Relaxed surfaces of TaB2 (P6/mmm)

Miller indices refer to the conventional cell with roughly a = 3.1 Å, c = 3.2 Å. A slab's termination, or an adsorbate's site, needn't be the most stable one. Unless it was free, the lattice is the bulk crystal's, which may come from another functional.

A (10-11) slab (16 B and 8 Ta atoms), relaxed in r2SCAN:
24
Lattice="3.0901 0 0 1.5451 4.2534 0 0 0 30.1538" pbc="T T F"
B 1.545 0.879 7.482
B 3.09 0.246 7.744
Ta 3.09 2.686 7.897
B 1.545 3.377 9.546
Ta 1.545 0.943 9.898
B 3.09 2.78 10.198
B 3.09 1.636 11.603
Ta 1.545 3.467 11.97
B 1.545 1.064 12.292
B 3.09 4.188 13.685
Ta 3.09 1.773 14.031
B 1.545 3.628 14.395
B 1.545 2.485 15.758
Ta 1.545 0.087 16.123
B 3.09 1.925 16.468
B 3.09 0.796 17.862
Ta 1.545 2.647 18.184
B 1.545 0.225 18.551
B 3.09 3.334 19.956
Ta 3.09 0.918 20.256
B 1.545 2.737 20.608
Ta 3.09 3.428 22.257
B 1.545 1.614 22.409
B 3.09 0.982 22.672

A (11-22) slab (40 B and 20 Ta atoms), relaxed in r2SCAN:
60
Lattice="4.5254 0 0 0 10.7044 0 0 0 26.1876" pbc="T T F"
B 2.39 0.839 7.506
B 2.39 9.866 7.506
Ta 0.11 0 7.658
B 1.27 1.941 8.179
B 1.27 8.763 8.179
B 1.308 3.562 8.617
B 1.308 7.142 8.617
Ta 3.54 2.61 8.668
Ta 3.54 8.095 8.668
B 0.167 4.475 9.54
B 0.167 6.229 9.54
B 0.216 0.886 9.744
Ta 2.443 5.352 9.712
B 0.216 9.818 9.744
Ta 2.469 0 9.785
B 3.643 1.795 10.822
B 3.668 3.581 10.835
B 3.668 7.123 10.835
B 3.643 8.91 10.822
Ta 1.385 2.68 10.871
Ta 1.385 8.024 10.871
B 2.581 4.467 11.95
B 2.581 6.238 11.95
Ta 0.321 0 11.966
B 2.583 0.897 11.979
Ta 0.319 5.352 11.952
B 2.583 9.807 11.979
B 1.513 1.789 13.094
Ta 3.776 2.671 13.094
B 1.513 3.571 13.094
B 1.513 7.133 13.094
Ta 3.776 8.033 13.094
B 1.513 8.915 13.094
Ta 2.705 0 14.221
B 0.443 0.897 14.208
B 0.444 4.467 14.238
Ta 2.707 5.352 14.236
B 0.444 6.238 14.238
B 0.443 9.807 14.208
Ta 1.641 2.68 15.317
Ta 1.641 8.024 15.317
B 3.908 1.795 15.365
B 3.883 3.581 15.353
B 3.883 7.123 15.353
B 3.908 8.91 15.365
Ta 0.556 0 16.402
B 2.81 0.886 16.444
B 2.81 9.818 16.444
Ta 0.583 5.352 16.476
B 2.859 4.475 16.648
B 2.859 6.229 16.648
Ta 4.011 2.61 17.52
Ta 4.011 8.095 17.52
B 1.718 3.562 17.57
B 1.718 7.142 17.57
B 1.755 1.941 18.009
B 1.755 8.763 18.009
Ta 2.916 0 18.53
B 0.636 0.839 18.682
B 0.636 9.866 18.682
